Relaxed structures from a DFT study of interstitial O in amorphous In-Ga-Zn oxide (In:Ga:Zn = 10:1:1)

They can include metastable forms and reference structures, such as a clean host or a free molecule. Learned potentials proposed many of the starting structures, and made any amorphous part.

A periodic cell (Ga6In60O106Zn6, charge -2), relaxed in HSE06:
178
Lattice="13.3139 0 0 0 13.3139 0 0 0 13.3139" pbc="T T T"
In 10.296 2.132 0.004
O 2.324 4.876 0.06
O 1.856 7.782 0.055
In 13.023 7.868 0.069
In 6.302 3.325 0.207
Zn 10.818 5.777 0.184
In 6.208 6.706 0.239
O 8.669 10.683 0.29
O 1.954 2.348 0.516
O 12.405 2.448 0.495
In 6.745 9.679 0.54
O 12.73 5.733 0.708
In 10.292 9.611 0.8
O 6.171 11.696 0.821
O 4.882 8.488 0.895
In 2.971 9.604 0.914
In 8.194 12.644 0.934
O 10.055 0.248 1.026
O 4.694 2.308 1.045
In 13.013 11.53 0.997
O 4.82 5.489 1.217
In 2.96 6.5 1.348
In 0.489 1.223 1.397
O 9.569 3.184 1.677
Ga 8.487 4.735 1.652
O 1.408 10.762 1.751
In 2.977 3.493 1.94
O 10.013 5.826 1.981
O 6.966 3.64 2.24
O 11.446 10.781 2.224
O 6.963 0.467 2.342
O 7.434 6.289 2.278
O 12.724 8.027 2.313
O 12.858 13.104 2.433
O 2.742 8.213 2.586
In 5.275 12.198 2.58
O 6.636 9.444 2.693
O 3.806 10.706 2.712
O 2.17 5.244 2.797
O 9.528 9.056 2.755
In 11.953 5.889 2.928
In 10.819 12.78 2.939
In 5.66 2.051 2.964
O 4.207 0.522 3.188
O 12.047 3.71 3.229
In 5.856 5.248 3.216
O 8.868 11.941 3.242
O 1.575 2.029 3.273
Ga 10.342 2.954 3.31
In 4.785 8.711 3.293
O 4.368 3.679 3.498
In 8.745 7.242 3.498
Ga 2.084 10.965 3.461
In 11.469 9.167 3.635
In 1.115 7.922 3.839
O 10.052 1.244 3.978
O 4.669 6.748 3.987
In 7.943 10.249 4.067
Ga 2.773 0.906 4.223
In 7.852 0.177 4.295
O 10.64 7.094 4.301
O 6.349 11.852 4.377
O 1.899 12.568 4.423
O 13.182 6.423 4.495
In 0.17 3.071 4.582
O 9.546 3.982 4.627
O 1.083 9.891 4.557
In 3.233 5.371 4.686
O 6.698 1.913 4.805
O 11.474 12.344 4.938
O 6.867 5.275 5.054
O 8.088 8.44 5.125
O 4.469 9.609 5.18
Zn 7.742 3.588 5.28
O 1.645 4.238 5.421
In 0.097 12.597 5.438
O 2.199 7.133 5.51
O 11.696 9.309 5.676
O 12.978 1.358 5.781
O 3.434 1.572 5.761
In 10.592 0.638 6.039
O 12.411 4.141 6.094
Ga 10.601 4.164 6.178
In 5.376 11.242 6.157
O 8.659 13.261 6.192
O 4.311 4.229 6.271
In 10.796 7.505 6.332
In 0.539 5.819 6.418
In 5.379 1.904 6.51
In 3.33 8.604 6.554
Zn 2.73 3.184 6.669
O 7.292 10.559 6.678
In 5.833 5.43 6.903
O 10.11 2.571 6.979
O 10.014 5.681 6.967
O 5.83 13.144 7.113
O 6.968 3.301 7.156
In 7.545 8.565 7.209
In 13.131 9.495 7.15
O 0.35 11.599 7.264
O 4.424 7.106 7.417
O 12.631 7.29 7.493
In 12.712 2.142 7.791
O 9.528 8.305 7.825
O 1.756 9.238 7.769
O 4.228 10.498 7.774
In 7.834 12.317 7.83
O 11.422 0.344 7.939
O 7.256 6.544 7.914
O 1.44 2.853 7.989
O 1.777 5.757 8.116
O 2.896 13.098 8.317
In 8.547 2.738 8.39
In 2.28 11.166 8.448
O 4.539 1.904 8.502
O 12.375 3.852 8.799
In 9.178 6.188 8.794
Ga 3.348 6.487 8.849
Zn 12.898 12.527 8.838
O 12.082 9.511 9.062
Zn 10.117 9.701 9.055
O 9.303 11.496 9.101
In 4.863 13.128 9.075
O 8.545 0.819 9.23
O 4.931 5.331 9.156
O 6.782 8.812 9.232
In 2.294 1.528 9.304
O 0.235 0.95 9.418
O 6.564 11.83 9.469
O 9.537 4.176 9.574
In 1.027 4.435 9.616
Zn 10.326 13.203 9.571
In 12.483 7.31 9.675
In 5.175 10.024 9.72
In 5.046 3.351 9.825
In 6.073 6.973 9.932
O 3.934 8.295 9.892
O 7.114 3.13 10.086
O 10.511 6.993 10.161
O 1.055 11.304 10.173
O 2.891 3.557 10.274
O 4.019 11.644 10.437
In 11.49 3.891 10.626
O 2.44 6.304 10.551
O 11.829 12.355 10.565
O 12.931 5.597 10.742
O 7.968 6.292 10.656
In 12.596 10.41 10.943
In 8.088 11.025 10.915
In 7.448 1.183 10.998
O 9.599 9.641 10.988
O 5.391 0.742 11.059
O 2.314 0.847 11.235
O 0.181 8.42 11.22
O 10.909 1.756 11.305
O 0.149 3.089 11.318
In 2.335 8.289 11.295
In 12.893 0.969 11.417
In 8.382 4.316 11.391
In 9.22 7.746 11.645
O 6.246 10.27 11.736
In 2.278 12.117 11.742
In 3.583 5.049 11.753
O 5.203 6.387 11.767
O 4.882 3.359 11.97
O 7.732 12.763 12.089
In 5.423 12.176 12.152
O 10.312 4.353 12.332
O 2.64 10.122 12.295
In 3.651 1.566 12.632
O 8.052 2.405 12.592
O 12.256 10.058 13.021
O 0.417 13.011 12.95
In 0.386 4.042 13.128
O 10.803 7.755 13.147
O 7.747 7.999 13.112
O 3.728 12.824 13.178
O 7.596 4.992 13.266
